Relaxed structures from a DFT study of Mg on Hf's site in a stack of monoclinic HfO2(010) between Mo(110) electrodes with 5.6 more O per nm²

They can include metastable forms and reference structures, such as a clean host or a free molecule. Learned potentials proposed many of the starting structures, and made any amorphous part.

A periodic cell (Hf55MgMo75O124), relaxed in r2SCAN:
255
Lattice="10.59 0 0 -1.6816 10.0883 0 -0.1836 -0.7258 30.254" pbc="T T T"
Mo 7.869 5.64 0.012
Mo 7.57 0.495 0.106
Mo 4.983 2.491 0.055
Mo 7.64 3.088 0.092
Mo -0.202 3.829 0.129
Mo -0.058 6.457 0.074
Mo 8.125 8.346 0.059
Mo 0.21 9.107 0.115
Mo 3.759 3.44 2.146
Mo 4.001 6.123 2.13
Mo 4.233 8.792 2.124
Mo 0.78 0.045 2.158
Mo 3.49 0.724 2.178
Mo 6.185 1.389 2.157
Mo 8.967 2.094 2.246
Mo 1.031 2.718 2.182
Mo 9.14 4.777 2.248
Mo 1.302 5.45 2.225
Mo 6.668 6.786 2.217
Mo -1.172 7.422 2.226
Mo 1.535 8.103 2.211
Mo 6.997 9.495 2.152
Mo 6.455 4.108 2.251
Mo 7.421 0.414 4.397
Mo 10.118 1.074 4.405
Mo 2.261 1.756 4.392
Mo 4.958 2.424 4.383
Mo 7.675 3.106 4.397
Mo -0.19 3.772 4.436
Mo 2.522 4.459 4.391
Mo 5.2 5.108 4.416
Mo 7.932 5.782 4.437
Mo 0.058 6.449 4.44
Mo 2.784 7.146 4.411
Mo 5.488 7.803 4.392
Mo 8.205 8.483 4.428
Mo 0.316 9.144 4.424
Mo 3.037 9.816 4.372
Mo 6.225 1.395 6.526
Mo 0.787 0.043 6.649
Mo 3.519 0.767 6.607
Mo 8.933 2.075 6.623
Mo 1.073 2.772 6.552
Mo 6.41 4.098 6.589
Mo 9.177 4.777 6.63
Mo 6.686 6.789 6.618
Mo 1.54 8.146 6.629
Mo 4.257 8.825 6.622
Mo 6.971 9.451 6.631
Mo 3.739 3.446 6.673
Mo 1.284 5.467 6.662
Mo 3.974 6.14 6.66
Mo -1.181 7.439 6.681
Mo 10.231 1.302 8.699
Mo 7.893 5.653 8.742
Mo 0.281 9.205 8.736
Mo 3.08 9.849 8.653
Mo 7.441 0.407 8.838
Mo 2.244 1.726 8.809
Mo 5.071 2.378 8.809
Mo 7.567 2.943 8.778
Mo 2.402 4.336 8.832
Mo -0.207 3.925 8.874
Mo 5.288 5.156 8.858
Mo 2.713 7.223 8.894
Mo 5.45 7.774 8.874
Mo 8.015 8.445 8.908
Mo 0.088 6.558 8.957
O 9.315 0.107 9.973
O 3.547 5.464 10.072
O 9.433 5.445 10.215
O -0.881 8.156 10.176
O -0.279 2.549 10.529
O 2.371 2.921 10.518
O 6.565 5.316 10.467
O 4.064 7.922 10.513
O 2.152 0.266 10.605
O 1.381 7.105 10.64
O 6.801 7.869 10.559
O 4.985 2.758 10.713
O 7.712 2.945 10.683
O 7.01 0.337 10.908
Hf 8.736 1.448 11.578
Hf 3.657 1.499 11.575
Hf 8.005 6.358 11.589
Hf 2.915 6.433 11.775
Mg 6.334 3.694 11.949
Hf 0.296 8.684 11.908
Hf 0.941 3.432 11.978
Hf 5.474 8.738 11.996
O 2.075 9.687 12.471
O 2.575 4.678 12.623
O 7.936 4.782 12.745
O 7.192 9.765 12.676
O -1.185 7.36 12.854
O -0.417 2.24 13.048
O 2.217 2.193 13.032
O 6.749 7.289 13.105
O 4.121 7.379 13.083
O 4.801 2.184 13.188
O 7.58 2.232 13.178
O 1.48 7.344 13.169
O 0.039 4.745 13.301
O 5.268 4.784 13.341
O -0.646 9.756 13.392
O 6.291 -0.317 13.561
Hf 3.7 3.685 14.096
Hf 8.917 3.674 14.094
Hf 8.165 8.698 14.072
Hf 2.872 8.768 14.181
Hf 0.141 6.417 14.535
Hf 5.453 6.397 14.549
Hf 0.964 1.366 14.583
Hf 6.259 1.464 14.554
O 9.848 0.327 15.22
O 3.691 5.407 15.233
O 9.009 5.402 15.227
O 4.496 0.367 15.266
O 2.384 2.779 15.574
O 7.691 2.834 15.646
O -1.046 7.828 15.627
O 1.583 7.851 15.649
O 6.892 7.853 15.601
O -0.25 2.79 15.672
O 5.025 2.842 15.727
O 4.228 7.835 15.692
O 1.061 5.388 16.009
O 1.874 0.354 16.082
O 7.171 0.391 16.096
O 6.36 5.395 16.055
Hf 3.618 1.436 16.733
Hf 8.92 1.412 16.7
Hf 2.801 6.462 16.715
Hf 8.094 6.463 16.699
Hf 1.039 3.663 17.131
Hf 0.217 8.697 17.143
Hf 5.514 8.724 17.132
Hf 6.344 3.666 17.164
O 3.626 -0.318 17.833
O 8.943 -0.321 17.808
O 2.784 4.713 17.805
O 8.084 4.733 17.824
O -0.38 2.282 18.193
O 4.913 2.278 18.223
O -1.214 7.335 18.174
O 4.075 7.329 18.206
O 2.258 2.29 18.274
O 7.568 2.283 18.285
O 1.432 7.317 18.286
O 6.728 7.33 18.271
O 0.146 4.724 18.638
O 0.998 -0.333 18.669
O 6.292 -0.336 18.673
O 5.434 4.728 18.663
Hf 3.693 3.691 19.307
Hf 8.991 3.68 19.294
Hf 2.856 8.722 19.303
Hf 8.153 8.722 19.295
Hf 0.983 1.407 19.735
Hf 6.286 1.411 19.743
Hf 0.149 6.453 19.743
Hf 5.436 6.474 19.734
O 4.545 0.361 20.426
O 9.833 0.37 20.405
O 3.689 5.424 20.407
O 8.991 5.422 20.397
O 2.421 2.804 20.796
O 7.712 2.816 20.784
O 1.576 7.862 20.796
O 6.867 7.869 20.786
O -0.229 2.81 20.864
O 5.063 2.808 20.87
O 4.221 7.848 20.898
O -1.069 7.851 20.867
O 1.058 5.413 21.245
O 6.343 5.429 21.24
O 1.894 0.377 21.262
O 7.194 0.376 21.258
Hf 3.641 1.416 21.897
Hf 8.937 1.432 21.892
Hf 2.794 6.476 21.911
Hf 8.085 6.479 21.885
Hf 1.064 3.656 22.325
Hf 6.35 3.686 22.312
Hf 0.222 8.717 22.331
Hf 5.502 8.724 22.342
O 3.634 -0.303 23.045
O 8.934 -0.298 23.022
O 2.801 4.73 23
O 8.093 4.74 22.97
O -0.355 2.271 23.382
O 4.919 2.285 23.378
O 7.572 2.296 23.425
O -1.217 7.349 23.387
O 1.429 7.334 23.438
O 4.063 7.345 23.438
O 6.718 7.337 23.442
O 2.282 2.287 23.487
O 6.261 -0.307 23.834
O 0.159 4.725 23.812
O 5.442 4.727 23.833
O 1.027 -0.316 23.866
Hf 8.998 3.696 24.447
Hf 3.696 3.682 24.475
Hf 2.866 8.767 24.526
Hf 8.179 8.754 24.467
Hf 6.27 1.449 24.905
Hf 0.161 6.437 24.9
Hf 5.451 6.452 24.93
Hf 1.026 1.398 24.982
O 3.727 5.362 25.641
O 9.004 5.426 25.573
O 9.95 0.318 25.697
O 4.607 0.363 25.742
O 7.681 2.874 25.896
O 1.599 7.805 25.927
O 6.931 7.872 25.917
O -0.268 2.815 25.99
O 5.079 2.826 26.017
O 2.378 2.879 26.006
O -1.023 7.85 26.096
O 4.254 7.774 26.196
O 7.293 0.345 26.276
O 1.028 5.414 26.441
O 6.398 5.48 26.424
O 2.088 0.366 26.482
Hf 8.883 1.52 27.039
Hf 3.686 1.669 27.149
Hf 2.784 6.373 27.121
Hf 8.156 6.502 27.117
Hf 0.299 8.655 27.422
Hf 5.686 8.762 27.372
Hf 6.421 3.74 27.508
Hf 0.885 3.612 27.57
O 8.081 4.837 28.235
O 7.4 2.194 28.332
O 8.707 -0.09 28.399
O -0.448 2.234 28.495
O 2.175 2.35 28.527
O 4.732 3.061 28.511
O 2.142 4.948 28.544
O 6.806 7.386 28.494
O 1.964 7.806 28.464
O -0.89 7.211 28.67
O 4.216 6.069 28.839
O 1.118 -0.274 28.937
O 3.943 0.488 28.855
O 4.504 8.793 29.04
Mo 9.933 0.385 30.077
Mo 2.141 1.009 30.206
Mo 2.186 3.668 30.237
Mo 5.018 4.467 30.177
Mo 2.492 6.347 30.171
Mo 5.399 7.074 30.177
Mo 2.677 9.003 30.198
